Relaxed structures from a DFT study of these cases:
- SiH2I2 adsorbed on a full inhibitor layer of (dimethylamino)trimethylsilane (bound by SiMe3(NMe2) → SiC5H14N* + ½ H2; 2.0 per nm²) on bare W(110)
- the reaction SiH2I2 → SiH2I* + I* at a full inhibitor layer of (dimethylamino)trimethylsilane (bound by SiMe3(NMe2) → SiC5H14N* + ½ H2; 2.0 per nm²) on bare W(110)
- the reaction [C5H14NSi]* + SiH2I2 → I* + [C5H14NSi]SiH2I* at a full inhibitor layer of (dimethylamino)trimethylsilane (bound by SiMe3(NMe2) → SiC5H14N* + ½ H2; 2.0 per nm²) on bare W(110)
- SiH2I2 adsorbed on a full inhibitor layer of (dimethylamino)trimethylsilane (bound by SiMe3(NMe2) → SiC5H14N* + ½ H2; 2.0 per nm²), less one molecule per cell, on bare W(110)
- the reaction SiH2I2 → SiH2I* + I* at a full inhibitor layer of (dimethylamino)trimethylsilane (bound by SiMe3(NMe2) → SiC5H14N* + ½ H2; 2.0 per nm²), less one molecule per cell, on bare W(110)

They can include metastable forms and reference structures, such as a clean host or a free molecule. Learned potentials proposed many of the starting structures, and made any amorphous part.

A slab (C15H44I2N3Si4W84), relaxed in r2SCAN+rVV10 with the first 42 atoms held:
152
Lattice="12.9382 0 0 -5.9863 11.47 0 0 0 27.5" pbc="T T F"
W 3.862 0.273 6
W 11.586 0.819 6
W 6.373 1.365 6
W 1.159 1.912 6
W 8.883 2.458 6
W 3.669 3.004 6
W -1.545 3.55 6
W 6.179 4.096 6
W 0.965 4.643 6
W 8.69 5.189 6
W 3.476 5.735 6
W -1.738 6.281 6
W 5.986 6.827 6
W 0.772 7.374 6
W 8.497 7.92 6
W 3.283 8.466 6
W -1.931 9.012 6
W 5.793 9.558 6
W 0.579 10.104 6
W -4.635 10.651 6
W 3.09 11.197 6
W 0 0 8.235
W 7.724 0.546 8.235
W 2.51 1.092 8.235
W 10.235 1.639 8.235
W 5.021 2.185 8.235
W -0.193 2.731 8.235
W 7.531 3.277 8.235
W 2.317 3.823 8.235
W 10.042 4.37 8.235
W 4.828 4.916 8.235
W -0.386 5.462 8.235
W 7.338 6.008 8.235
W 2.124 6.554 8.235
W -3.09 7.101 8.235
W 4.635 7.647 8.235
W -0.579 8.193 8.235
W 7.145 8.739 8.235
W 1.931 9.285 8.235
W -3.283 9.832 8.235
W 4.441 10.378 8.235
W -0.772 10.924 8.235
W 5.805 9.546 10.444
W 3.867 0.269 10.475
W 11.584 0.821 10.468
W 6.367 1.378 10.464
W 1.168 1.917 10.476
W 8.883 2.458 10.487
W 3.67 2.985 10.468
W -1.54 3.552 10.467
W 6.185 4.115 10.473
W 0.957 4.641 10.471
W 8.685 5.183 10.489
W 3.474 5.727 10.461
W -1.743 6.267 10.481
W 5.983 6.83 10.47
W 0.775 7.386 10.481
W 8.489 7.906 10.476
W 3.281 8.471 10.476
W -1.933 9.015 10.467
W 0.582 10.11 10.488
W -4.623 10.669 10.477
W 3.071 11.185 10.471
W 0.024 0.029 12.609
W 10.267 1.648 12.613
W 5.058 2.178 12.6
W 2.301 3.867 12.621
W 4.791 4.924 12.606
W 2.13 6.584 12.618
W -3.105 7.083 12.621
W 4.6 7.669 12.606
W -0.59 8.182 12.625
W 7.135 8.769 12.605
W -3.274 9.819 12.616
W 4.435 10.355 12.614
W -0.748 10.918 12.621
W 7.76 0.509 12.668
W -0.192 2.705 12.666
W 7.551 3.26 12.663
W 9.99 4.378 12.728
W -0.399 5.462 12.65
W 7.309 6.059 12.747
W 2.51 1.09 12.766
W 1.885 9.233 12.813
C 9.397 0.265 14.305
C 0.728 3.644 14.474
H 4.21 10.892 14.499
C 8.938 3.769 14.641
H 1.798 4.071 14.577
H 7.887 3.313 14.703
H 9.956 1.12 14.769
H 0.178 4.468 14.977
N 2.487 1.333 15.15
H 4.564 1.729 15.142
H 9.514 3.005 15.18
H 5.122 5.88 15.199
N 7.223 6.097 15.151
H -2.669 7.199 15.239
N 1.917 9.327 15.192
H 12.371 0.17 15.27
H 6.265 7.972 15.329
H 8.035 8.054 15.315
H 3.566 3.16 15.381
H 6.013 4.361 15.398
H 2.665 7.368 15.416
H 3.911 8.623 15.435
H -0.196 9.543 15.353
H -4.23 10.83 15.441
H 5.92 0.314 15.544
H 0.405 7.891 15.524
H -2.473 10.995 15.515
C 3.659 2.104 15.635
Si 0.95 2.185 15.643
C 6.008 5.42 15.662
C 7.18 7.482 15.68
Si 2.309 11.046 15.663
Si 8.71 5.24 15.75
C 2.901 8.377 15.77
C 0.605 8.937 15.776
C -3.419 11.467 15.795
C -0.388 0.94 16.027
C -2.832 6.452 16.025
H 6.972 1.576 16.148
H -1.894 5.892 16.106
C 6.77 0.502 16.195
H 11.612 1.487 16.161
H 3.782 1.987 16.72
H 5.931 5.531 16.752
H 7.175 7.482 16.78
H 2.523 0.089 16.891
H 2.86 8.399 16.866
H 0.62 9.04 16.87
H -0.154 0.449 16.978
H -2.996 6.983 16.97
H 4.353 10.546 17.059
H 6.512 0.24 17.226
H 3.367 5.716 17.198
C 3.37 10.995 17.215
C 1.275 2.946 17.34
H 1.997 3.762 17.283
H 9.513 0.557 17.548
H 7.625 3.769 17.487
C 8.352 4.584 17.483
H 0.339 3.365 17.721
H 9.287 4.19 17.896
H 2.879 10.464 18.036
H 1.63 2.221 18.077
H 7.999 5.356 18.173
Si 3.215 5.898 18.656
I 0.921 6.581 19.123
H 3.501 4.656 19.4
I 4.812 7.602 19.378

A slab (C15H44I2N3Si4W84), relaxed in r2SCAN+rVV10 with the first 42 atoms held:
152
Lattice="12.9382 0 0 -5.9863 11.47 0 0 0 27.5" pbc="T T F"
W 3.862 0.273 6
W 11.586 0.819 6
W 6.373 1.365 6
W 1.159 1.912 6
W 8.883 2.458 6
W 3.669 3.004 6
W -1.545 3.55 6
W 6.179 4.096 6
W 0.965 4.643 6
W 8.69 5.189 6
W 3.476 5.735 6
W -1.738 6.281 6
W 5.986 6.827 6
W 0.772 7.374 6
W 8.497 7.92 6
W 3.283 8.466 6
W -1.931 9.012 6
W 5.793 9.558 6
W 0.579 10.104 6
W -4.635 10.651 6
W 3.09 11.197 6
W 0 0 8.235
W 7.724 0.546 8.235
W 2.51 1.092 8.235
W 10.235 1.639 8.235
W 5.021 2.185 8.235
W -0.193 2.731 8.235
W 7.531 3.277 8.235
W 2.317 3.823 8.235
W 10.042 4.37 8.235
W 4.828 4.916 8.235
W -0.386 5.462 8.235
W 7.338 6.008 8.235
W 2.124 6.554 8.235
W -3.09 7.101 8.235
W 4.635 7.647 8.235
W -0.579 8.193 8.235
W 7.145 8.739 8.235
W 1.931 9.285 8.235
W -3.283 9.832 8.235
W 4.441 10.378 8.235
W -0.772 10.924 8.235
W 5.805 9.547 10.444
W 3.867 0.269 10.475
W 11.583 0.821 10.467
W 6.367 1.378 10.465
W 1.168 1.917 10.476
W 8.882 2.459 10.487
W 3.67 2.985 10.468
W -1.541 3.552 10.465
W 6.185 4.115 10.473
W 0.957 4.641 10.472
W 8.685 5.183 10.488
W 3.474 5.727 10.461
W -1.744 6.266 10.481
W 5.983 6.831 10.469
W 0.774 7.385 10.481
W 8.49 7.906 10.476
W 3.281 8.471 10.476
W -1.932 9.016 10.468
W 0.582 10.11 10.488
W -4.623 10.669 10.478
W 3.071 11.185 10.472
W 0.024 0.03 12.609
W 10.267 1.647 12.613
W 5.057 2.178 12.601
W 2.301 3.868 12.621
W 4.792 4.926 12.606
W 2.131 6.584 12.618
W -3.103 7.083 12.62
W 4.601 7.67 12.604
W -0.589 8.181 12.625
W 7.136 8.769 12.604
W -3.274 9.821 12.617
W 4.436 10.356 12.614
W -0.749 10.919 12.622
W 7.76 0.508 12.668
W -0.192 2.704 12.664
W 7.551 3.26 12.664
W 9.989 4.377 12.729
W -0.398 5.459 12.654
W 7.31 6.059 12.742
W 2.508 1.091 12.768
W 1.886 9.232 12.813
C 9.395 0.266 14.307
C 0.722 3.655 14.469
H 4.211 10.894 14.5
C 8.937 3.772 14.647
H 1.793 4.08 14.577
H 7.889 3.31 14.709
H 9.949 1.121 14.775
H 0.172 4.478 14.973
N 7.226 6.106 15.136
N 2.476 1.338 15.153
H 4.554 1.719 15.156
H 9.517 3.011 15.186
H 5.124 5.896 15.176
H -2.662 7.196 15.229
N 1.929 9.317 15.194
H 12.346 0.187 15.268
H 6.268 7.981 15.32
H 8.039 8.063 15.285
H 3.564 3.158 15.381
H 6.011 4.374 15.383
H 2.7 7.366 15.408
H 3.931 8.636 15.432
H -0.186 9.511 15.36
H -4.253 10.84 15.446
H 5.91 0.286 15.539
H 0.434 7.866 15.528
H -2.496 10.994 15.519
C 3.649 2.104 15.642
Si 0.938 2.193 15.639
C 6.007 5.434 15.644
C 7.188 7.492 15.662
Si 2.306 11.039 15.663
C 2.548 0.002 15.8
Si 8.705 5.246 15.751
C 2.925 8.376 15.767
C 0.623 8.913 15.781
C -0.404 0.955 16.026
C -2.836 6.459 16.022
H -1.901 5.899 16.124
C 6.757 0.48 16.192
H 11.601 1.509 16.164
H 6.949 1.556 16.152
H 3.765 1.993 16.728
H 5.927 5.547 16.733
H 7.197 7.496 16.761
H 2.504 0.096 16.895
H 2.885 8.392 16.863
H 0.639 9.016 16.875
H -0.172 0.461 16.977
H -3.011 7.003 16.957
H 4.352 10.558 17.061
H 6.498 0.211 17.222
H 3.383 5.669 17.174
C 3.365 10.999 17.216
C 1.256 2.965 17.332
H 1.976 3.782 17.269
H 7.601 3.801 17.501
C 8.329 4.616 17.49
H 9.5 0.561 17.551
H 0.318 3.388 17.705
H 9.258 4.23 17.922
H 2.876 10.463 18.035
H 1.61 2.247 18.078
H 7.969 5.402 18.161
Si 3.287 5.836 18.638
I 1.039 6.597 19.193
I 4.976 7.462 19.327
H 3.55 4.574 19.356

A slab (C15H44I2N3Si4W84), relaxed in r2SCAN+rVV10 with the first 42 atoms held:
152
Lattice="12.9382 0 0 -5.9863 11.47 0 0 0 27.5" pbc="T T F"
W 3.862 0.273 6
W 11.586 0.819 6
W 6.373 1.365 6
W 1.159 1.912 6
W 8.883 2.458 6
W 3.669 3.004 6
W -1.545 3.55 6
W 6.179 4.096 6
W 0.965 4.643 6
W 8.69 5.189 6
W 3.476 5.735 6
W -1.738 6.281 6
W 5.986 6.827 6
W 0.772 7.374 6
W 8.497 7.92 6
W 3.283 8.466 6
W -1.931 9.012 6
W 5.793 9.558 6
W 0.579 10.104 6
W -4.635 10.651 6
W 3.09 11.197 6
W 0 0 8.235
W 7.724 0.546 8.235
W 2.51 1.092 8.235
W 10.235 1.639 8.235
W 5.021 2.185 8.235
W -0.193 2.731 8.235
W 7.531 3.277 8.235
W 2.317 3.823 8.235
W 10.042 4.37 8.235
W 4.828 4.916 8.235
W -0.386 5.462 8.235
W 7.338 6.008 8.235
W 2.124 6.554 8.235
W -3.09 7.101 8.235
W 4.635 7.647 8.235
W -0.579 8.193 8.235
W 7.145 8.739 8.235
W 1.931 9.285 8.235
W -3.283 9.832 8.235
W 4.441 10.378 8.235
W -0.772 10.924 8.235
W 6.202 4.068 10.428
W 3.87 0.271 10.466
W 11.594 0.829 10.482
W 6.38 1.368 10.472
W 1.173 1.925 10.485
W 8.885 2.451 10.497
W 3.669 2.991 10.481
W -1.54 3.551 10.454
W 0.97 4.643 10.494
W 8.695 5.201 10.486
W 3.477 5.73 10.456
W -1.744 6.273 10.495
W 5.978 6.821 10.457
W 0.745 7.377 10.451
W 8.499 7.928 10.457
W 3.265 8.457 10.48
W -1.964 9 10.469
W 5.791 9.542 10.466
W 0.579 10.108 10.481
W -4.631 10.675 10.476
W 3.082 11.194 10.483
W 7.307 6.079 12.542
W 0.021 0.032 12.625
W 10.297 1.664 12.633
W 5.063 2.138 12.62
W 4.845 4.852 12.604
W -0.465 5.445 12.633
W -0.627 8.176 12.629
W 7.127 8.777 12.612
W -3.294 9.817 12.602
W -0.741 10.914 12.592
W 7.787 0.532 12.738
W 2.552 1.08 12.732
W -0.153 2.73 12.706
W 7.562 3.257 12.69
W 2.301 3.871 12.71
W 9.996 4.38 12.692
W 2.063 6.563 12.673
W 4.632 7.693 12.725
W 1.929 9.305 12.65
W 4.404 10.37 12.665
W -3.163 7.105 12.813
H 6.482 4.73 13.632
C 9.421 0.355 14.406
Si 3.746 5.97 14.427
H 10.159 1.205 14.634
C 0.846 3.36 14.618
C 8.976 3.871 14.64
H 4.577 7.59 14.555
H 4.134 10.914 14.566
H 1.903 3.785 14.726
H 7.875 3.683 14.802
I 0.953 7.939 14.923
H 7.726 8.432 14.991
H 6.767 11.219 14.951
N 2.666 1.144 15.097
H 4.725 1.583 15.051
H 9.458 3.012 15.113
H 0.296 4.144 15.15
H 7.092 6.762 15.055
N 9.229 6.945 15.183
H -3.925 10.602 15.275
H -2.171 10.869 15.338
H 3.7 3 15.356
C 7.857 7.438 15.453
C 3.821 1.941 15.568
H -2.918 8.848 15.593
Si 1.11 1.86 15.688
H 0.247 11.181 15.727
C -3.142 11.26 15.655
C -0.134 0.479 15.782
Si 9.39 5.242 15.834
H -1.061 5.449 15.799
H -1.766 7.541 15.791
H 11.805 0.901 15.881
H 6.6 1.431 15.861
C -2.799 7.829 15.951
H 5.019 9.917 16.032
Si 8.648 0.171 16.158
C 6.816 0.448 16.285
C -1.808 5.023 16.469
H 7.678 7.548 16.53
H 3.981 1.802 16.645
H -1.6 3.954 16.56
H -5.922 11.353 16.68
N 3.04 10.054 16.755
H -3.174 11.27 16.755
C 4.439 9.691 16.928
I 3.718 5.735 16.951
H -3.033 7.795 17.025
H 9.096 2.45 17.104
H 7.187 5.133 17.051
H 4.522 8.614 17.096
H 6.496 0.452 17.331
C 9.415 1.433 17.326
C 8.245 5.149 17.324
H 10.506 1.417 17.356
C 1.327 2.396 17.473
H -1.681 5.476 17.456
H 2.019 3.233 17.579
H 1.178 9.729 17.687
H 4.906 10.205 17.786
H 0.356 2.728 17.857
H 8.456 4.23 17.876
C 2.239 9.55 17.862
H 8.399 5.976 18.023
H 2.385 8.469 17.959
H 1.663 1.58 18.117
H 9.063 1.198 18.337
H 2.51 10.008 18.828

A slab (C15H44I2N3Si4W84), relaxed in r2SCAN+rVV10 with the first 42 atoms held:
152
Lattice="12.9382 0 0 -5.9863 11.47 0 0 0 27.5" pbc="T T F"
W 3.862 0.273 6
W 11.586 0.819 6
W 6.373 1.365 6
W 1.159 1.912 6
W 8.883 2.458 6
W 3.669 3.004 6
W -1.545 3.55 6
W 6.179 4.096 6
W 0.965 4.643 6
W 8.69 5.189 6
W 3.476 5.735 6
W -1.738 6.281 6
W 5.986 6.827 6
W 0.772 7.374 6
W 8.497 7.92 6
W 3.283 8.466 6
W -1.931 9.012 6
W 5.793 9.558 6
W 0.579 10.104 6
W -4.635 10.651 6
W 3.09 11.197 6
W 0 0 8.235
W 7.724 0.546 8.235
W 2.51 1.092 8.235
W 10.235 1.639 8.235
W 5.021 2.185 8.235
W -0.193 2.731 8.235
W 7.531 3.277 8.235
W 2.317 3.823 8.235
W 10.042 4.37 8.235
W 4.828 4.916 8.235
W -0.386 5.462 8.235
W 7.338 6.008 8.235
W 2.124 6.554 8.235
W -3.09 7.101 8.235
W 4.635 7.647 8.235
W -0.579 8.193 8.235
W 7.145 8.739 8.235
W 1.931 9.285 8.235
W -3.283 9.832 8.235
W 4.441 10.378 8.235
W -0.772 10.924 8.235
W 5.805 9.54 10.45
W 3.868 0.275 10.472
W 11.587 0.817 10.466
W 6.37 1.38 10.471
W 1.165 1.918 10.476
W 8.877 2.453 10.485
W 3.671 2.995 10.477
W -1.53 3.543 10.454
W 6.176 4.097 10.474
W 0.956 4.644 10.473
W 8.688 5.185 10.467
W 3.471 5.736 10.47
W -1.741 6.271 10.5
W 5.979 6.824 10.468
W 0.771 7.387 10.487
W 8.5 7.921 10.467
W 3.275 8.48 10.469
W -1.933 9.01 10.473
W 0.581 10.114 10.485
W -4.623 10.671 10.477
W 3.074 11.187 10.476
W 0.027 0.027 12.61
W 10.282 1.641 12.621
W 5.069 2.194 12.613
W 2.287 3.881 12.622
W 7.305 6.071 12.581
W 2.102 6.583 12.606
W 4.622 7.681 12.633
W -0.597 8.197 12.63
W 7.151 8.795 12.607
W -3.275 9.847 12.614
W 4.441 10.35 12.625
W -0.744 10.928 12.611
W 7.772 0.54 12.671
W -0.185 2.702 12.666
W 7.583 3.275 12.729
W 9.999 4.359 12.651
W 4.773 4.873 12.673
W -0.429 5.488 12.702
W -3.132 7.141 12.718
W 2.521 1.09 12.764
W 1.88 9.247 12.794
C 9.411 0.268 14.307
C 0.807 3.583 14.491
H 4.243 10.913 14.502
H 1.87 4.02 14.587
C 8.79 4.04 14.595
H 9.941 1.148 14.773
H -3.612 7.874 14.779
Si -2.691 5.366 14.889
H 0.265 4.415 14.976
H 8.012 4.678 15.036
I 5.653 6.304 14.973
N 2.554 1.298 15.137
H 4.635 1.666 15.072
N 1.814 9.34 15.186
H 12.474 0.158 15.28
H 8.956 3.179 15.253
H -0.284 9.714 15.279
H 3.666 3.112 15.359
H 2.407 7.326 15.396
H 0.192 8.02 15.421
H -4.175 10.797 15.439
C -3.314 7.065 15.488
H 3.729 8.489 15.499
H -2.415 10.95 15.472
C 3.748 2.052 15.595
Si 1.047 2.164 15.696
C 0.458 9.044 15.711
Si 2.337 11.025 15.671
H 5.956 0.311 15.764
C 2.697 8.309 15.785
C -3.351 11.428 15.775
C -0.302 0.921 16.049
H 7.062 1.633 16.008
H 8.729 6.897 16.096
H -2.525 7.499 16.109
H 11.691 1.457 16.169
C 6.886 0.583 16.256
H -1.484 3.735 16.342
C -1.769 4.784 16.428
H -0.874 5.377 16.633
H 3.907 1.925 16.673
H 0.436 9.118 16.808
H 2.619 0.047 16.87
H 6.726 3.834 16.85
H 2.605 8.3 16.878
H 4.379 10.271 16.938
H -0.086 0.413 16.995
C 3.474 10.84 17.159
H 6.754 0.491 17.34
H 2.14 3.738 17.331
H -2.452 4.894 17.277
C 1.423 2.916 17.379
H 9.776 0.365 17.482
H 8.682 2.384 17.568
H 0.494 3.314 17.797
H 2.97 10.369 18.007
H 1.808 2.18 18.091
Si 6.877 4.418 18.196
H 6.651 5.875 18.276
C 9.02 2.766 18.532
H 10.112 2.84 18.503
N 8.441 4.076 18.773
H 8.746 2.038 19.309
I 5.054 3.39 19.557
H 10.019 4.84 19.92
C 8.934 4.707 19.986
H 8.477 5.689 20.115
H 8.717 4.106 20.878

A slab (C10H30I2N2Si3W84), relaxed in r2SCAN+rVV10 with the first 42 atoms held:
131
Lattice="12.9382 0 0 -5.9863 11.47 0 0 0 27.5" pbc="T T F"
W 3.862 0.273 6
W 11.586 0.819 6
W 6.373 1.365 6
W 1.159 1.912 6
W 8.883 2.458 6
W 3.669 3.004 6
W -1.545 3.55 6
W 6.179 4.096 6
W 0.965 4.643 6
W 8.69 5.189 6
W 3.476 5.735 6
W -1.738 6.281 6
W 5.986 6.827 6
W 0.772 7.374 6
W 8.497 7.92 6
W 3.283 8.466 6
W -1.931 9.012 6
W 5.793 9.558 6
W 0.579 10.104 6
W -4.635 10.651 6
W 3.09 11.197 6
W 0 0 8.235
W 7.724 0.546 8.235
W 2.51 1.092 8.235
W 10.235 1.639 8.235
W 5.021 2.185 8.235
W -0.193 2.731 8.235
W 7.531 3.277 8.235
W 2.317 3.823 8.235
W 10.042 4.37 8.235
W 4.828 4.916 8.235
W -0.386 5.462 8.235
W 7.338 6.008 8.235
W 2.124 6.554 8.235
W -3.09 7.101 8.235
W 4.635 7.647 8.235
W -0.579 8.193 8.235
W 7.145 8.739 8.235
W 1.931 9.285 8.235
W -3.283 9.832 8.235
W 4.441 10.378 8.235
W -0.772 10.924 8.235
W 3.873 0.258 10.465
W 11.568 0.817 10.461
W 6.367 1.381 10.457
W 1.145 1.909 10.464
W 8.884 2.458 10.489
W 3.67 3.003 10.465
W -1.536 3.548 10.476
W 6.185 4.115 10.476
W 0.963 4.644 10.471
W 8.688 5.182 10.488
W 3.471 5.733 10.467
W -1.744 6.266 10.474
W 5.982 6.827 10.469
W 0.775 7.386 10.487
W 8.493 7.913 10.49
W 3.279 8.467 10.479
W -1.937 9.012 10.474
W 5.808 9.553 10.451
W 0.579 10.109 10.493
W -4.618 10.658 10.47
W 3.071 11.181 10.476
W 2.544 1.148 12.648
W 10.255 1.628 12.622
W 5.069 2.19 12.609
W -0.214 2.741 12.643
W 2.311 3.851 12.629
W 4.807 4.919 12.616
W -0.399 5.451 12.63
W 2.119 6.54 12.63
W -3.098 7.068 12.618
W 4.592 7.658 12.61
W -0.592 8.182 12.618
W 7.12 8.739 12.603
W 4.409 10.341 12.621
W -0.748 10.919 12.608
W 7.761 0.509 12.661
W 7.559 3.245 12.657
W 10.004 4.361 12.735
W 7.313 6.041 12.748
W -3.27 9.808 12.713
W 6.942 11.456 12.666
W 1.877 9.217 12.821
C 9.371 0.253 14.318
H 2.732 1.554 14.44
H 4.119 10.84 14.532
H 6.865 11.03 14.477
C 8.949 3.716 14.632
Si 1.247 0.655 14.672
H 7.927 3.199 14.686
H 9.953 1.071 14.812
H 5.058 5.679 15.094
N 7.154 5.976 15.127
H 9.565 2.978 15.162
H -2.709 7.085 15.219
N 1.89 9.325 15.191
H 6 4.191 15.337
H 6.116 7.804 15.343
H 7.881 7.957 15.341
H -0.233 9.447 15.345
H 5.74 0.371 15.377
H 2.756 7.418 15.463
H 0.445 7.818 15.512
H 3.92 8.748 15.468
C 5.946 5.25 15.589
Si 2.173 11.079 15.629
C 7.05 7.345 15.684
I -3.308 10.15 15.715
Si 8.652 5.158 15.762
C 2.926 8.445 15.799
C 0.593 8.872 15.764
C -2.904 6.379 16.034
C 6.573 0.494 16.069
H 6.789 1.566 16.118
H -1.978 5.812 16.178
I 0.42 2.033 16.582
H 5.811 5.363 16.671
H 7.05 7.326 16.784
H -3.096 6.96 16.941
H 2.872 8.481 16.892
H 0.592 8.978 16.857
H 6.257 0.172 17.068
H 4.171 10.74 17.13
C 3.161 11.144 17.225
H 9.246 0.727 17.511
H 7.531 3.689 17.475
C 8.273 4.49 17.479
H 9.198 4.077 17.892
H 2.659 10.634 18.051
H 7.932 5.265 18.171

A slab (C10H30I2N2Si3W84), relaxed in r2SCAN+rVV10 with the first 42 atoms held:
131
Lattice="12.9382 0 0 -5.9863 11.47 0 0 0 27.5" pbc="T T F"
W 3.862 0.273 6
W 11.586 0.819 6
W 6.373 1.365 6
W 1.159 1.912 6
W 8.883 2.458 6
W 3.669 3.004 6
W -1.545 3.55 6
W 6.179 4.096 6
W 0.965 4.643 6
W 8.69 5.189 6
W 3.476 5.735 6
W -1.738 6.281 6
W 5.986 6.827 6
W 0.772 7.374 6
W 8.497 7.92 6
W 3.283 8.466 6
W -1.931 9.012 6
W 5.793 9.558 6
W 0.579 10.104 6
W -4.635 10.651 6
W 3.09 11.197 6
W 0 0 8.235
W 7.724 0.546 8.235
W 2.51 1.092 8.235
W 10.235 1.639 8.235
W 5.021 2.185 8.235
W -0.193 2.731 8.235
W 7.531 3.277 8.235
W 2.317 3.823 8.235
W 10.042 4.37 8.235
W 4.828 4.916 8.235
W -0.386 5.462 8.235
W 7.338 6.008 8.235
W 2.124 6.554 8.235
W -3.09 7.101 8.235
W 4.635 7.647 8.235
W -0.579 8.193 8.235
W 7.145 8.739 8.235
W 1.931 9.285 8.235
W -3.283 9.832 8.235
W 4.441 10.378 8.235
W -0.772 10.924 8.235
W -1.564 3.581 10.422
W 3.886 0.26 10.462
W 11.576 0.824 10.46
W 6.372 1.372 10.465
W 1.158 1.91 10.469
W 8.876 2.463 10.476
W 3.664 2.984 10.48
W 6.178 4.112 10.48
W 0.958 4.641 10.491
W 8.678 5.187 10.484
W 3.462 5.718 10.48
W -1.755 6.274 10.462
W 5.977 6.826 10.464
W 0.776 7.38 10.498
W 8.486 7.909 10.477
W 3.281 8.461 10.48
W -1.925 9.014 10.472
W 5.81 9.561 10.456
W 0.601 10.104 10.481
W -4.613 10.66 10.475
W 3.076 11.183 10.476
W 10.243 1.647 12.589
W 5.091 2.222 12.623
W -0.278 2.74 12.588
W 4.807 4.906 12.613
W -3.095 7.078 12.624
W 4.601 7.657 12.597
W -0.583 8.194 12.598
W 7.127 8.761 12.622
W -3.317 9.749 12.631
W 4.422 10.354 12.622
W -0.732 10.953 12.634
W 7.758 0.517 12.674
W 2.584 1.089 12.7
W 7.563 3.268 12.665
W 2.301 3.754 12.745
W 10.008 4.373 12.711
W -0.419 5.429 12.668
W 7.303 6.064 12.741
W 2.157 6.574 12.66
W 6.95 11.441 12.714
W 1.892 9.236 12.823
C 9.445 0.325 14.297
Si 0.859 1.652 14.449
H 0.1 -0.001 14.538
H 4.245 10.947 14.496
C 8.944 3.821 14.645
H 10.04 1.176 14.731
H 7.909 3.346 14.726
I -2.446 11.059 14.948
I 1.306 5.262 14.999
H -2.747 7.327 15.033
H 5.105 5.838 15.143
N 7.2 6.131 15.115
H 9.552 3.082 15.183
H 6.179 7.971 15.284
H 7.946 8.121 15.257
N 2.043 9.458 15.274
H 6.048 4.357 15.399
H 6.153 0.875 15.476
H 2.969 7.569 15.486
H 4.09 8.925 15.484
C 6.002 5.421 15.629
C 7.115 7.519 15.63
H 0.553 7.994 15.609
H -0.045 9.658 15.551
Si 8.718 5.327 15.708
Si 2.392 11.19 15.713
C 3.114 8.589 15.835
H 0.972 1.726 15.935
H -1.899 6.087 15.939
C -2.861 6.6 15.855
C 0.768 9.024 15.897
C 6.908 0.728 16.244
H 7.303 1.712 16.519
H 5.902 5.561 16.712
H 7.122 7.533 16.73
H -3.022 7.189 16.765
H 3.092 8.605 16.931
H 0.832 9.073 16.993
H 6.45 0.296 17.139
H 4.484 10.768 17.063
C 3.506 11.224 17.228
H 9.658 0.804 17.489
C 8.426 4.766 17.483
H 7.685 3.968 17.563
H 9.37 4.378 17.879
H 8.117 5.583 18.14
H 3.047 10.746 18.098
